Relaxed structures from a DFT study of these cases:
- atomic H on the Cu(111) surface; 2.0 H atoms/nm²
- subsurface interstitial H under the Cu(111) surface; 2.0 H atoms/nm²
- inward diffusion of H at the Cu(111) surface; 2.0 H atoms/nm²
- outward diffusion of H at the Cu(111) surface; 2.0 H atoms/nm²
- the transition state for diffusion of H into the Cu(111) surface; 2.0 H atoms/nm²

They can include metastable forms, forms that only their symmetry keeps from distorting, and reference structures, such as a clean host or a free molecule. Many lattices were held, and may come from another functional. Learned potentials proposed many of the starting structures, and made any amorphous part.

A slab (54 Cu and 1 H atoms), relaxed in rev-vdW-DF2 with the first 18 atoms held:
55
Lattice="7.6515 0 0 -3.8258 6.6264 0 0 0 23.9" pbc="T T F"
Cu 0 0 5.5
Cu 2.55 0 5.5
Cu 5.101 0 5.5
Cu -1.275 2.209 5.5
Cu 1.275 2.209 5.5
Cu 3.826 2.209 5.5
Cu -2.55 4.418 5.5
Cu 0 4.418 5.5
Cu 2.55 4.418 5.5
Cu 0 1.472 7.583
Cu 2.551 1.472 7.583
Cu 5.101 1.472 7.583
Cu -1.275 3.681 7.583
Cu 1.275 3.681 7.583
Cu 3.826 3.681 7.583
Cu -2.551 5.89 7.583
Cu 0 5.89 7.583
Cu 2.55 5.89 7.583
Cu 1.272 0.734 9.67
Cu 3.825 0.738 9.67
Cu 6.378 0.734 9.67
Cu 0 2.943 9.67
Cu 2.552 2.943 9.67
Cu 5.099 2.943 9.67
Cu -1.277 5.154 9.67
Cu 1.276 5.154 9.67
Cu 3.825 5.156 9.67
Cu 2.547 0 11.751
Cu 5.103 0 11.751
Cu 1.275 2.204 11.751
Cu 3.825 2.207 11.758
Cu 6.376 2.204 11.751
Cu -0.001 4.416 11.751
Cu 2.552 4.417 11.751
Cu 5.098 4.417 11.751
Cu 3.825 6.625 11.785
Cu 2.546 1.468 13.84
Cu 5.104 1.468 13.84
Cu -1.276 3.68 13.835
Cu 1.275 3.68 13.835
Cu 3.825 3.684 13.84
Cu 0 5.888 13.835
Cu 0 1.492 13.862
Cu -2.532 5.878 13.862
Cu 2.532 5.878 13.862
Cu 1.275 0.735 15.903
Cu 3.825 0.747 15.89
Cu 6.376 0.735 15.903
Cu 2.561 2.936 15.89
Cu 5.09 2.937 15.89
Cu 3.826 5.152 15.903
Cu 0 2.943 15.951
Cu -1.276 5.152 15.951
Cu 1.275 5.152 15.951
H 0 4.415 16.887

A slab (54 Cu and 1 H atoms), relaxed in rev-vdW-DF2 with the first 18 atoms held:
55
Lattice="7.6515 0 0 -3.8258 6.6264 0 0 0 23.9" pbc="T T F"
Cu 0 0 5.5
Cu 2.55 0 5.5
Cu 5.101 0 5.5
Cu -1.275 2.209 5.5
Cu 1.275 2.209 5.5
Cu 3.826 2.209 5.5
Cu -2.55 4.418 5.5
Cu 0 4.418 5.5
Cu 2.55 4.418 5.5
Cu 0 1.472 7.583
Cu 2.551 1.472 7.583
Cu 5.101 1.472 7.583
Cu -1.275 3.681 7.583
Cu 1.275 3.681 7.583
Cu 3.826 3.681 7.583
Cu -2.551 5.89 7.583
Cu 0 5.89 7.583
Cu 2.55 5.89 7.583
Cu 1.275 0.735 9.669
Cu 3.825 0.732 9.671
Cu 6.376 0.735 9.669
Cu 0 2.945 9.669
Cu 2.548 2.943 9.669
Cu 5.102 2.943 9.669
Cu -1.272 5.155 9.671
Cu 1.271 5.155 9.671
Cu 3.825 5.155 9.67
Cu 3.825 2.203 11.746
Cu -2.548 4.417 11.746
Cu 2.547 4.417 11.746
Cu 0 0 11.757
Cu 2.547 0 11.763
Cu 5.104 0 11.763
Cu 1.274 2.207 11.757
Cu 6.376 2.207 11.757
Cu -0.001 4.411 11.763
Cu 0 1.47 13.837
Cu 3.826 3.679 13.814
Cu 0 5.887 13.834
Cu 2.554 1.482 13.854
Cu 5.096 1.482 13.854
Cu -1.288 3.676 13.854
Cu 1.287 3.676 13.854
Cu -2.559 5.879 13.854
Cu 2.558 5.879 13.854
Cu 1.272 0.736 15.898
Cu 3.825 0.716 15.896
Cu 6.379 0.736 15.898
Cu 0 2.938 15.898
Cu 2.555 2.944 15.95
Cu 3.826 5.146 15.949
Cu -1.261 5.158 15.897
Cu 1.26 5.158 15.897
Cu 5.096 2.944 15.95
H 3.825 3.678 16.898

A slab (54 Cu and 1 H atoms), relaxed in rev-vdW-DF2 with the first 18 atoms held:
55
Lattice="7.6515 0 0 -3.8258 6.6264 0 0 0 23.9" pbc="T T F"
Cu 0 0 5.5
Cu 2.55 0 5.5
Cu 5.101 0 5.5
Cu -1.275 2.209 5.5
Cu 1.275 2.209 5.5
Cu 3.826 2.209 5.5
Cu -2.55 4.418 5.5
Cu 0 4.418 5.5
Cu 2.55 4.418 5.5
Cu 0 1.472 7.583
Cu 2.551 1.472 7.583
Cu 5.101 1.472 7.583
Cu -1.275 3.681 7.583
Cu 1.275 3.681 7.583
Cu 3.826 3.681 7.583
Cu -2.551 5.89 7.583
Cu 0 5.89 7.583
Cu 2.55 5.89 7.583
Cu 1.276 0.736 9.668
Cu 3.826 0.734 9.664
Cu 6.376 0.736 9.668
Cu 0 2.943 9.667
Cu 2.549 2.946 9.664
Cu 5.103 2.946 9.664
Cu -1.277 5.155 9.667
Cu 1.277 5.155 9.667
Cu 3.826 5.154 9.668
Cu -1.275 2.21 11.746
Cu 1.275 2.21 11.746
Cu 3.826 2.209 11.742
Cu -2.549 4.417 11.746
Cu 0 4.417 11.739
Cu 2.549 4.417 11.746
Cu -1.274 6.625 11.746
Cu 1.274 6.625 11.746
Cu 0 0 11.751
Cu 0 1.475 13.845
Cu 2.527 1.458 13.822
Cu 5.125 1.458 13.822
Cu -1.268 3.685 13.831
Cu 1.268 3.685 13.831
Cu 3.826 3.709 13.822
Cu -2.547 5.888 13.845
Cu 0 5.882 13.831
Cu 2.548 5.888 13.845
H 3.826 2.208 15.047
Cu 1.269 0.732 15.913
Cu 3.826 0.679 15.944
Cu 6.383 0.732 15.913
Cu 0 2.943 15.906
Cu 2.502 2.973 15.943
Cu 5.15 2.973 15.943
Cu -1.276 5.154 15.906
Cu 1.276 5.154 15.906
Cu 3.826 5.161 15.913

A slab (54 Cu and 1 H atoms), relaxed in rev-vdW-DF2 with the first 18 atoms held:
55
Lattice="7.6515 0 0 -3.8258 6.6264 0 0 0 23.9" pbc="T T F"
Cu 0 0 5.5
Cu 2.55 0 5.5
Cu 5.101 0 5.5
Cu -1.275 2.209 5.5
Cu 1.275 2.209 5.5
Cu 3.826 2.209 5.5
Cu -2.55 4.418 5.5
Cu 0 4.418 5.5
Cu 2.55 4.418 5.5
Cu 0 1.472 7.583
Cu 2.551 1.472 7.583
Cu 5.101 1.472 7.583
Cu -1.275 3.681 7.583
Cu 1.275 3.681 7.583
Cu 3.826 3.681 7.583
Cu -2.551 5.89 7.583
Cu 0 5.89 7.583
Cu 2.55 5.89 7.583
Cu 1.274 0.737 9.665
Cu 3.826 0.736 9.667
Cu 6.377 0.737 9.665
Cu 0 2.945 9.665
Cu 2.549 2.946 9.665
Cu 5.102 2.946 9.665
Cu -1.275 5.152 9.665
Cu 1.275 5.152 9.665
Cu 3.826 5.153 9.673
Cu -1.273 2.211 11.741
Cu 1.273 2.211 11.741
Cu 3.826 2.215 11.736
Cu 0 4.413 11.742
Cu -1.281 6.622 11.737
Cu 1.28 6.622 11.736
Cu 0 0 11.753
Cu -2.55 4.416 11.754
Cu 2.55 4.416 11.754
Cu 0 1.466 13.849
Cu 2.499 1.5 13.818
Cu 5.152 1.5 13.818
Cu -1.281 3.684 13.85
Cu 1.281 3.684 13.85
Cu 3.826 3.687 13.846
Cu 0 5.829 13.819
Cu -2.557 5.885 13.846
Cu 2.557 5.885 13.846
H 3.826 0.735 14.498
Cu 1.275 0.734 15.931
Cu 6.377 0.734 15.931
Cu 0 2.945 15.891
Cu 2.552 2.946 15.932
Cu 5.1 2.946 15.932
Cu -1.277 5.153 15.932
Cu 1.277 5.153 15.932
Cu 3.826 5.152 15.902
Cu 3.826 0.736 16.174

A slab (54 Cu and 1 H atoms), relaxed in rev-vdW-DF2 with the first 18 atoms held:
55
Lattice="7.6515 0 0 -3.8258 6.6264 0 0 0 23.9" pbc="T T F"
Cu 0 0 5.5
Cu 2.55 0 5.5
Cu 5.101 0 5.5
Cu -1.275 2.209 5.5
Cu 1.275 2.209 5.5
Cu 3.826 2.209 5.5
Cu -2.55 4.418 5.5
Cu 0 4.418 5.5
Cu 2.55 4.418 5.5
Cu 0 1.472 7.583
Cu 2.551 1.472 7.583
Cu 5.101 1.472 7.583
Cu -1.275 3.681 7.583
Cu 1.275 3.681 7.583
Cu 3.826 3.681 7.583
Cu -2.551 5.89 7.583
Cu 0 5.89 7.583
Cu 2.55 5.89 7.583
Cu 1.274 0.736 9.668
Cu 3.822 0.737 9.674
Cu 6.376 0.737 9.674
Cu -0.001 2.943 9.674
Cu 2.549 2.943 9.674
Cu 5.099 2.945 9.676
Cu -1.278 5.155 9.674
Cu 1.273 5.153 9.663
Cu 3.826 5.155 9.675
Cu 5.097 0.034 11.742
Cu -0.035 4.399 11.743
Cu 2.577 4.399 11.742
Cu 0.005 0.004 11.756
Cu 2.539 0.004 11.756
Cu 1.272 2.199 11.756
Cu 3.822 2.208 11.769
Cu 6.374 2.208 11.77
Cu 5.098 4.418 11.77
H 1.272 5.154 12.797
Cu -0.006 1.474 13.858
Cu 2.55 1.474 13.857
Cu 5.096 1.482 13.874
Cu 1.27 3.646 13.886
Cu -1.288 3.676 13.875
Cu 3.83 3.675 13.874
Cu -2.554 5.887 13.858
Cu -0.035 5.906 13.886
Cu 2.577 5.907 13.886
Cu 1.274 0.737 15.927
Cu 3.824 0.74 15.936
Cu 6.373 0.741 15.934
Cu -0.006 2.944 15.936
Cu 2.552 2.943 15.936
Cu -1.281 5.151 15.936
Cu 1.273 5.154 15.943
Cu 3.827 5.151 15.935
Cu 5.098 2.945 15.955

A slab (54 Cu and 1 H atoms), relaxed in rev-vdW-DF2 with the first 18 atoms held:
55
Lattice="7.6515 0 0 -3.8258 6.6264 0 0 0 23.9" pbc="T T F"
Cu 0 0 5.5
Cu 2.55 0 5.5
Cu 5.101 0 5.5
Cu -1.275 2.209 5.5
Cu 1.275 2.209 5.5
Cu 3.826 2.209 5.5
Cu -2.55 4.418 5.5
Cu 0 4.418 5.5
Cu 2.55 4.418 5.5
Cu 0 1.472 7.583
Cu 2.551 1.472 7.583
Cu 5.101 1.472 7.583
Cu -1.275 3.681 7.583
Cu 1.275 3.681 7.583
Cu 3.826 3.681 7.583
Cu -2.551 5.89 7.583
Cu 0 5.89 7.583
Cu 2.55 5.89 7.583
Cu 1.284 0.733 9.667
Cu 3.826 0.738 9.682
Cu 6.368 0.733 9.667
Cu 2.552 2.947 9.666
Cu 5.1 2.947 9.666
Cu 0 2.956 9.667
Cu -1.275 5.155 9.683
Cu 1.275 5.155 9.683
Cu 3.826 5.153 9.666
Cu 1.347 2.251 11.746
Cu 6.303 2.252 11.745
Cu 3.825 6.544 11.745
Cu 3.825 2.206 11.772
Cu -2.547 4.421 11.772
Cu 0 4.43 11.777
Cu 2.546 4.421 11.772
Cu -1.265 6.623 11.777
Cu 1.265 6.623 11.777
H -0.001 1.474 12.308
Cu 2.559 1.476 13.887
Cu 5.092 1.476 13.887
Cu -1.28 3.693 13.887
Cu 1.279 3.693 13.887
Cu 3.825 3.684 13.87
Cu -2.546 5.887 13.886
Cu 0 5.894 13.883
Cu 2.545 5.887 13.886
Cu 0 1.477 13.98
Cu 2.552 2.949 15.942
Cu 5.1 2.949 15.943
Cu 3.826 5.155 15.941
Cu 1.285 0.735 15.965
Cu 3.826 0.738 15.955
Cu 6.367 0.735 15.965
Cu 0 2.96 15.965
Cu -1.274 5.158 15.954
Cu 1.274 5.158 15.954

A slab (54 Cu and 1 H atoms), relaxed in rev-vdW-DF2 with the first 18 atoms held:
55
Lattice="7.6515 0 0 -3.8258 6.6264 0 0 0 23.9" pbc="T T F"
Cu 0 0 5.5
Cu 2.55 0 5.5
Cu 5.101 0 5.5
Cu -1.275 2.209 5.5
Cu 1.275 2.209 5.5
Cu 3.826 2.209 5.5
Cu -2.55 4.418 5.5
Cu 0 4.418 5.5
Cu 2.55 4.418 5.5
Cu 0 1.472 7.583
Cu 2.551 1.472 7.583
Cu 5.101 1.472 7.583
Cu -1.275 3.681 7.583
Cu 1.275 3.681 7.583
Cu 3.826 3.681 7.583
Cu -2.551 5.89 7.583
Cu 0 5.89 7.583
Cu 2.55 5.89 7.583
Cu 1.277 0.735 9.674
Cu 3.824 0.735 9.674
Cu 6.376 0.739 9.682
Cu -0.002 2.944 9.681
Cu 2.55 2.936 9.664
Cu 5.103 2.944 9.681
Cu -1.275 5.155 9.674
Cu 1.268 5.158 9.664
Cu 3.833 5.158 9.664
Cu 2.551 4.416 11.671
Cu 0.005 0.007 11.762
Cu 5.097 0.006 11.762
Cu -1.275 2.208 11.777
Cu 1.271 2.2 11.763
Cu 3.831 2.2 11.762
Cu -2.541 4.416 11.762
Cu -0.008 4.416 11.763
Cu -1.274 6.626 11.767
H 2.555 4.417 13.34
Cu 0.004 1.472 13.877
Cu 2.553 1.463 13.871
Cu 5.101 1.471 13.877
Cu 1.207 3.64 13.912
Cu 3.902 3.64 13.911
Cu -1.272 3.682 13.877
Cu -2.539 5.895 13.871
Cu -0.006 5.894 13.871
Cu 2.555 5.973 13.911
Cu 1.277 0.737 15.938
Cu 3.83 0.736 15.939
Cu -1.272 5.151 15.939
Cu 6.379 0.742 15.975
Cu -0.003 2.941 15.975
Cu 2.554 2.936 15.97
Cu 5.11 2.94 15.975
Cu 1.271 5.157 15.97
Cu 3.836 5.157 15.97

A slab (54 Cu and 1 H atoms), relaxed in rev-vdW-DF2 with the first 18 atoms held:
55
Lattice="7.6515 0 0 -3.8258 6.6264 0 0 0 23.9" pbc="T T F"
Cu 0 0 5.5
Cu 2.55 0 5.5
Cu 5.101 0 5.5
Cu -1.275 2.209 5.5
Cu 1.275 2.209 5.5
Cu 3.826 2.209 5.5
Cu -2.55 4.418 5.5
Cu 0 4.418 5.5
Cu 2.55 4.418 5.5
Cu 0 1.472 7.583
Cu 2.551 1.472 7.583
Cu 5.101 1.472 7.583
Cu -1.275 3.681 7.583
Cu 1.275 3.681 7.583
Cu 3.826 3.681 7.583
Cu -2.551 5.89 7.583
Cu 0 5.89 7.583
Cu 2.55 5.89 7.583
Cu 1.275 0.734 9.664
Cu 3.825 0.735 9.667
Cu 6.375 0.736 9.667
Cu -0.002 2.946 9.664
Cu 2.552 2.946 9.664
Cu 5.1 2.942 9.666
Cu -1.273 5.154 9.666
Cu 1.274 5.153 9.667
Cu 3.823 5.154 9.666
Cu 1.274 2.208 11.742
Cu 3.825 2.209 11.745
Cu 6.374 2.209 11.746
Cu -0.002 4.417 11.746
Cu 2.55 4.416 11.746
Cu 5.1 4.416 11.738
Cu -1.277 6.625 11.746
Cu 1.273 6.625 11.749
Cu 3.825 6.623 11.746
Cu -0.028 1.457 13.818
Cu 2.571 1.457 13.822
Cu 5.097 1.474 13.844
Cu -1.285 3.684 13.831
Cu 1.272 3.707 13.822
Cu 3.829 3.683 13.83
Cu -2.553 5.88 13.831
Cu -0.006 5.887 13.844
Cu 2.55 5.886 13.845
H 1.269 2.205 15.079
Cu 1.266 0.672 15.944
Cu 3.827 0.728 15.91
Cu 6.366 0.73 15.91
Cu 5.094 2.94 15.905
Cu -0.06 2.969 15.946
Cu 2.595 2.971 15.946
Cu 3.818 5.149 15.905
Cu -1.279 5.151 15.904
Cu 1.268 5.158 15.911

A slab (54 Cu and 1 H atoms), relaxed in rev-vdW-DF2 with the first 18 atoms held:
55
Lattice="7.6515 0 0 -3.8258 6.6264 0 0 0 23.9" pbc="T T F"
Cu 0 0 5.5
Cu 2.55 0 5.5
Cu 5.101 0 5.5
Cu -1.275 2.209 5.5
Cu 1.275 2.209 5.5
Cu 3.826 2.209 5.5
Cu -2.55 4.418 5.5
Cu 0 4.418 5.5
Cu 2.55 4.418 5.5
Cu 0 1.472 7.583
Cu 2.551 1.472 7.583
Cu 5.101 1.472 7.583
Cu -1.275 3.681 7.583
Cu 1.275 3.681 7.583
Cu 3.826 3.681 7.583
Cu -2.551 5.89 7.583
Cu 0 5.89 7.583
Cu 2.55 5.89 7.583
Cu 1.277 0.736 9.667
Cu 3.826 0.737 9.664
Cu 6.374 0.736 9.667
Cu 0 2.948 9.666
Cu 2.554 2.947 9.667
Cu 5.097 2.948 9.667
Cu -1.275 5.154 9.665
Cu 1.274 5.154 9.665
Cu 3.826 5.15 9.668
Cu 1.278 2.212 11.74
Cu 6.372 2.212 11.74
Cu 3.825 6.624 11.741
Cu 2.552 0 11.75
Cu 5.099 0 11.75
Cu 3.825 2.205 11.755
Cu -2.547 4.42 11.756
Cu 0 4.42 11.751
Cu 2.546 4.42 11.756
Cu -0.001 1.475 13.804
Cu 2.539 1.472 13.844
Cu 5.111 1.472 13.844
Cu -1.267 3.674 13.844
Cu 1.266 3.674 13.844
Cu 3.825 3.683 13.823
Cu -2.554 5.903 13.844
Cu -0.001 5.892 13.827
Cu 2.552 5.903 13.844
Cu 1.271 0.745 15.935
Cu 3.825 0.736 15.886
Cu 6.378 0.744 15.935
Cu -0.001 2.947 15.937
Cu 2.564 2.958 15.884
Cu 5.086 2.958 15.884
Cu 3.825 5.143 15.884
Cu -1.272 5.16 15.887
Cu 1.27 5.16 15.887
H 0 1.478 16.881

A slab (54 Cu and 1 H atoms), relaxed in rev-vdW-DF2 with the first 18 atoms held:
55
Lattice="7.6515 0 0 -3.8258 6.6264 0 0 0 23.9" pbc="T T F"
Cu 0 0 5.5
Cu 2.55 0 5.5
Cu 5.101 0 5.5
Cu -1.275 2.209 5.5
Cu 1.275 2.209 5.5
Cu 3.826 2.209 5.5
Cu -2.55 4.418 5.5
Cu 0 4.418 5.5
Cu 2.55 4.418 5.5
Cu 0 1.472 7.583
Cu 2.551 1.472 7.583
Cu 5.101 1.472 7.583
Cu -1.275 3.681 7.583
Cu 1.275 3.681 7.583
Cu 3.826 3.681 7.583
Cu -2.551 5.89 7.583
Cu 0 5.89 7.583
Cu 2.55 5.89 7.583
Cu 1.277 0.735 9.668
Cu 3.827 0.736 9.671
Cu 6.377 0.735 9.668
Cu 0.002 2.945 9.655
Cu 2.553 2.945 9.668
Cu 5.1 2.946 9.668
Cu -1.275 5.154 9.668
Cu 1.278 5.154 9.668
Cu 3.827 5.153 9.663
Cu 1.307 2.192 11.739
Cu 6.35 2.192 11.736
Cu 2.562 4.423 11.748
Cu 5.096 4.421 11.75
Cu 0.003 4.452 11.737
Cu 3.828 6.617 11.749
Cu 2.552 0 11.762
Cu 5.104 -0.001 11.762
Cu 3.828 2.21 11.761
H 0.006 2.943 12.791
Cu 3.83 3.676 13.848
Cu -2.543 5.891 13.848
Cu 2.553 5.89 13.848
Cu 0.006 1.44 13.878
Cu 2.569 1.465 13.866
Cu 5.097 1.467 13.866
Cu -1.3 3.698 13.879
Cu 1.309 3.696 13.876
Cu 0.005 5.898 13.866
Cu 1.286 0.733 15.921
Cu 3.831 0.734 15.941
Cu 6.378 0.733 15.92
Cu 0.005 2.945 15.932
Cu 2.56 2.94 15.921
Cu 5.102 2.942 15.922
Cu -1.269 5.157 15.922
Cu 1.281 5.155 15.92
Cu 3.832 5.151 15.913

A slab (54 Cu and 1 H atoms), relaxed in rev-vdW-DF2 with the first 18 atoms held:
55
Lattice="7.6515 0 0 -3.8258 6.6264 0 0 0 23.9" pbc="T T F"
Cu 0 0 5.5
Cu 2.55 0 5.5
Cu 5.101 0 5.5
Cu -1.275 2.209 5.5
Cu 1.275 2.209 5.5
Cu 3.826 2.209 5.5
Cu -2.55 4.418 5.5
Cu 0 4.418 5.5
Cu 2.55 4.418 5.5
Cu 0 1.472 7.583
Cu 2.551 1.472 7.583
Cu 5.101 1.472 7.583
Cu -1.275 3.681 7.583
Cu 1.275 3.681 7.583
Cu 3.826 3.681 7.583
Cu -2.551 5.89 7.583
Cu 0 5.89 7.583
Cu 2.55 5.89 7.583
Cu 1.277 0.73 9.66
Cu 3.828 0.736 9.676
Cu 6.375 0.736 9.675
Cu 5.101 2.948 9.667
Cu -0.006 2.95 9.66
Cu 2.558 2.95 9.659
Cu -1.276 5.154 9.667
Cu 1.275 5.157 9.675
Cu 3.828 5.153 9.668
Cu 1.277 2.211 11.669
Cu 5.103 0 11.769
Cu 3.837 2.209 11.754
Cu 6.369 2.21 11.753
Cu -2.549 4.418 11.759
Cu -0.003 4.427 11.753
Cu 2.557 4.425 11.753
Cu -1.268 6.62 11.754
Cu 3.825 6.619 11.754
H 1.29 2.201 13.335
Cu -0.064 1.429 13.897
Cu 2.638 1.425 13.904
Cu 5.111 1.471 13.865
Cu -1.278 3.685 13.86
Cu 3.841 3.683 13.86
Cu 1.281 3.759 13.897
Cu -2.543 5.878 13.861
Cu 0.007 5.883 13.867
Cu 2.56 5.885 13.865
Cu 5.11 2.939 15.923
Cu -1.265 5.15 15.924
Cu 3.834 5.149 15.923
Cu 1.286 0.724 15.955
Cu 3.843 0.726 15.961
Cu 6.381 0.727 15.957
Cu 0.003 2.945 15.953
Cu 2.566 2.944 15.955
Cu 1.286 5.155 15.958
